Relaxed structures from a DFT study of the (41-51) twin boundary in WC-type MoP

They can include metastable forms and reference structures, such as a clean host or a free molecule. Learned potentials proposed many of the starting structures, and made any amorphous part.

One form of the boundary (40 Mo and 40 P atoms), relaxed in r2SCAN:
80
Lattice="4.5373 0 0 1.306 10.5851 0 0 0 24.7464" pbc="T T T"
P 3.059 3.672 0.145
Mo 5.402 8.327 0.461
P 0.804 5.894 0.769
Mo 3.192 10.516 1.067
P 3.114 8.098 1.364
Mo 4.207 2.1 1.64
P 5.449 10.279 1.961
Mo 1.957 4.292 2.223
P 1.942 1.856 2.582
Mo 4.147 6.466 2.867
P 4.274 4.01 3.121
Mo 2.013 8.687 3.424
P 1.807 6.219 3.841
Mo 3.094 0.296 4.089
P 4.254 8.463 4.317
Mo 0.882 2.485 4.679
Mo 3.004 4.509 5.034
P 0.82 0.056 5.082
P 3.213 2.163 5.668
Mo 2.905 7.177 5.831
Mo 5.17 5.249 6.357
P 5.205 7.717 6.563
Mo 0.138 0.903 7.266
P 2.836 5.174 7.32
P 0.565 3.249 7.745
Mo 3.939 9.159 8.056
P 2.527 0.991 8.275
Mo 1.728 6.997 8.657
P 1.657 9.481 8.846
Mo 3.968 4.805 9.325
P 3.985 7.268 9.536
Mo 1.586 2.629 9.849
P 1.711 5.055 10.164
Mo 3.77 0.424 10.393
P 3.851 2.84 10.731
Mo 2.801 8.829 10.994
P 1.506 0.662 11.322
Mo 5.067 6.651 11.637
P 5.067 9.092 11.908
Mo 2.768 4.451 12.256
P 2.785 6.913 12.518
Mo 0.442 2.258 12.834
P 5.039 4.691 13.142
Mo 2.652 0.069 13.44
P 2.729 2.487 13.737
Mo 1.637 8.485 14.013
P 0.394 0.306 14.334
Mo 3.887 6.293 14.596
P 3.901 8.729 14.955
Mo 1.696 4.119 15.24
P 1.57 6.575 15.495
Mo 3.83 1.898 15.797
P 4.036 4.366 16.214
Mo 2.75 10.289 16.462
P 1.59 2.123 16.69
Mo 4.961 8.1 17.052
Mo 2.839 6.076 17.407
P 5.023 10.529 17.455
P 2.63 8.422 18.042
Mo 2.938 3.408 18.205
Mo 0.673 5.336 18.731
P 0.638 2.868 18.937
Mo 5.706 9.682 19.64
P 3.008 5.411 19.693
P 5.279 7.336 20.118
Mo 1.904 1.427 20.429
P 3.316 9.594 20.648
Mo 4.115 3.588 21.031
P 4.186 1.104 21.22
Mo 1.875 5.78 21.699
P 1.858 3.317 21.91
Mo 4.257 7.957 22.222
P 4.132 5.53 22.537
Mo 2.073 10.161 22.766
P 1.992 7.746 23.104
Mo 3.042 1.757 23.368
P 4.337 9.923 23.695
Mo 0.776 3.934 24.01
P 0.777 1.493 24.281
Mo 3.075 6.134 24.629

One form of the boundary (40 Mo and 40 P atoms), relaxed in r2SCAN:
80
Lattice="4.5373 0 0 1.306 10.5851 0 0 0 24.4023" pbc="T T T"
P 4.507 5.724 0.135
Mo 2.336 10.343 0.476
P 2.292 7.905 0.737
Mo 3.329 1.948 1.069
P 4.607 10.094 1.371
Mo 1.094 4.135 1.668
P 1.056 1.698 1.962
Mo 3.406 6.32 2.235
P 3.373 3.892 2.558
Mo 1.197 8.525 2.855
P 1.126 6.09 3.126
Mo 2.128 0.102 3.47
P 3.478 8.267 3.704
Mo 4.501 2.302 4.039
P 5.674 10.455 4.513
Mo 2.194 4.457 4.633
P 2.23 2.048 4.873
Mo 4.551 6.714 5.18
P 4.42 4.348 5.721
Mo 2.328 8.77 5.687
P 2.25 6.412 5.991
Mo 1.17 0.914 6.618
P 1.569 3.398 6.9
Mo 4.738 9.331 7.306
P 3.49 1.205 7.497
Mo 2.541 7.22 8.099
P 2.501 9.595 8.17
Mo 4.796 4.966 8.41
P 4.797 7.4 8.801
Mo 2.441 2.772 9.035
P 2.518 5.171 9.311
Mo 0.087 0.582 9.636
P 4.699 3.036 9.901
Mo 3.676 9.01 10.289
P 2.368 0.837 10.559
Mo 1.379 6.805 10.861
P 1.4 9.251 11.169
Mo 3.605 4.611 11.428
P 3.651 7.05 11.763
Mo 1.279 2.427 12.037
P 1.336 4.861 12.336
Mo 3.508 0.242 12.677
P 3.551 2.68 12.938
Mo 2.514 8.638 13.271
P 1.236 0.492 13.572
Mo 4.749 6.45 13.869
P 4.787 8.887 14.163
Mo 2.437 4.266 14.436
P 2.471 6.694 14.759
Mo 4.647 2.06 15.056
P 4.717 4.495 15.327
Mo 3.715 10.484 15.671
P 2.365 2.318 15.905
Mo 1.343 8.283 16.24
P 0.169 0.131 16.715
Mo 3.649 6.128 16.835
P 3.613 8.537 17.074
Mo 1.293 3.871 17.381
Mo 3.515 1.815 17.888
P 1.423 6.237 17.922
P 3.593 4.173 18.192
Mo 4.674 9.671 18.819
P 4.274 7.187 19.101
Mo 1.106 1.254 19.507
P 2.353 9.38 19.699
Mo 3.302 3.365 20.3
P 3.342 0.99 20.371
Mo 1.047 5.619 20.612
P 1.047 3.185 21.002
Mo 3.403 7.813 21.236
P 3.326 5.415 21.512
Mo 5.757 10.003 21.837
P 1.144 7.55 22.102
Mo 2.167 1.575 22.49
P 3.476 9.748 22.76
Mo 4.464 3.78 23.062
P 4.443 1.334 23.37
Mo 2.238 5.974 23.63
P 2.193 3.536 23.964
Mo 4.565 8.158 24.238

One form of the boundary (44 Mo and 44 P atoms), relaxed in r2SCAN:
88
Lattice="4.5373 0 0 1.306 10.5851 0 0 0 27.2531" pbc="T T T"
Mo 4.246 8.704 0.22
P 4.208 6.301 0.507
Mo 0.663 0.331 0.819
P 1.973 8.473 1.103
Mo 2.967 2.511 1.391
P 2.931 0.07 1.713
Mo 0.749 4.696 1.987
P 0.706 2.262 2.297
Mo 3.065 6.88 2.606
P 3.013 4.45 2.891
Mo 5.368 9.067 3.196
P 5.329 6.626 3.508
Mo 1.827 0.676 3.817
P 3.099 8.816 4.103
Mo 4.129 2.861 4.402
P 4.093 0.435 4.701
Mo 1.911 5.047 5.007
P 1.857 2.631 5.315
Mo 4.211 7.222 5.611
P 4.181 4.773 5.922
Mo 1.98 9.43 6.184
P 1.95 6.978 6.51
Mo 2.944 1.013 6.777
P 4.236 9.196 7.054
Mo 0.772 3.191 7.423
P 0.669 0.787 7.724
Mo 3.094 5.421 7.996
P 3.027 2.885 8.479
Mo 5.321 7.59 8.543
P 0.82 5.154 8.907
Mo 3.031 9.764 9.105
P 3.042 7.391 9.556
P 5.229 9.727 9.885
Mo 2.545 2.091 10.768
Mo 4.294 5.895 10.868
P 2.391 4.539 11.047
Mo 0.505 0.106 11.634
P 0.361 2.502 11.641
Mo 4.086 8.463 11.91
P 2.754 0.315 12.397
Mo 1.748 6.205 12.715
P 1.819 8.658 12.893
Mo 3.878 4.048 13.214
P 4.036 6.515 13.467
Mo 1.598 1.882 13.847
P 1.636 4.284 14.134
Mo 5.18 10.254 14.445
P 3.87 2.112 14.73
Mo 2.877 8.075 15.018
P 2.913 10.515 15.339
Mo 5.095 5.889 15.614
P 5.137 8.323 15.923
Mo 2.779 3.705 16.233
P 2.83 6.135 16.518
Mo 0.475 1.519 16.822
P 0.514 3.959 17.134
Mo 4.016 9.909 17.444
P 2.744 1.769 17.729
Mo 1.715 7.724 18.028
P 1.75 10.15 18.327
Mo 3.932 5.538 18.633
P 3.987 7.954 18.941
Mo 1.632 3.363 19.237
P 1.662 5.812 19.549
Mo 3.864 1.156 19.81
P 3.894 3.608 20.137
Mo 2.9 9.572 20.403
P 1.607 1.39 20.681
Mo 5.072 7.394 21.049
P 5.174 9.798 21.35
Mo 2.749 5.164 21.622
P 2.817 7.701 22.106
Mo 0.522 2.995 22.17
P 5.023 5.431 22.533
Mo 2.812 0.821 22.732
P 2.802 3.194 23.182
P 0.614 0.858 23.511
Mo 3.298 8.495 24.394
Mo 1.55 4.69 24.495
P 3.452 6.046 24.673
P 5.482 8.083 25.267
Mo 5.338 10.48 25.261
Mo 1.757 2.122 25.536
P 3.089 10.271 26.023
Mo 4.096 4.38 26.342
P 4.024 1.927 26.519
Mo 1.965 6.537 26.84
P 1.808 4.07 27.093

The cleaved cell (40 Mo and 40 P atoms, net moment 1.2 μB), relaxed in r2SCAN:
80
Lattice="4.5373 0 0 1.306 10.5851 0 0 0 37.4023" pbc="T T F"
Mo 1.313 1.09 6.894
P 0.873 3.393 6.956
P 3.595 1.317 7.437
Mo 4.817 9.459 7.451
Mo 2.506 7.21 8.024
P 2.548 9.582 8.036
Mo 4.752 4.95 8.536
P 4.779 7.372 8.624
Mo 2.402 2.75 9.029
P 2.482 5.171 9.302
Mo 0.112 0.574 9.584
P 4.667 3.006 9.942
Mo 3.672 8.977 10.173
P 2.387 0.82 10.516
Mo 1.382 6.814 10.792
P 1.402 9.24 11.105
Mo 3.596 4.623 11.431
P 3.653 7.064 11.705
Mo 1.297 2.435 12.015
P 1.34 4.881 12.308
Mo 3.516 0.241 12.64
P 3.568 2.678 12.919
Mo 2.513 8.637 13.229
P 1.245 0.489 13.53
Mo 4.747 6.45 13.831
P 4.784 8.886 14.12
Mo 2.438 4.265 14.411
P 2.466 6.695 14.718
Mo 4.651 2.054 15.026
P 4.72 4.494 15.293
Mo 3.718 10.481 15.633
P 2.369 2.313 15.87
Mo 1.345 8.285 16.196
P 0.173 0.127 16.68
Mo 3.649 6.127 16.794
P 3.617 8.534 17.035
Mo 1.294 3.87 17.345
Mo 3.518 1.813 17.856
P 1.422 6.237 17.878
P 3.592 4.171 18.152
Mo 4.684 9.666 18.781
P 4.292 7.182 19.066
Mo 1.117 1.249 19.467
P 2.365 9.376 19.663
P 3.353 0.985 20.334
Mo 3.321 3.364 20.262
Mo 1.06 5.613 20.595
P 1.065 3.178 20.965
Mo 3.416 7.812 21.202
P 3.34 5.414 21.478
Mo 5.769 10.001 21.803
P 1.155 7.553 22.072
Mo 2.181 1.573 22.452
P 3.49 9.745 22.728
Mo 4.486 3.788 23.021
P 4.46 1.334 23.336
Mo 2.246 5.972 23.589
P 2.212 3.538 23.922
Mo 4.584 8.159 24.21
P 4.516 5.727 24.51
Mo 2.351 10.343 24.841
P 2.312 7.899 25.12
Mo 3.337 1.949 25.432
P 4.617 10.099 25.745
Mo 1.11 4.134 26.021
P 1.063 1.711 26.334
Mo 3.43 6.318 26.619
P 3.378 3.884 26.918
Mo 1.218 8.526 27.238
P 1.169 6.068 27.495
Mo 2.133 0.113 27.795
P 3.504 8.286 28.126
Mo 4.464 2.309 28.4
P 5.664 10.461 28.853
Mo 2.277 4.492 28.976
P 2.184 2.027 29.427
Mo 4.6 6.638 29.501
P 4.548 4.22 29.95
Mo 2.269 8.753 30.016
P 2.294 6.481 30.508
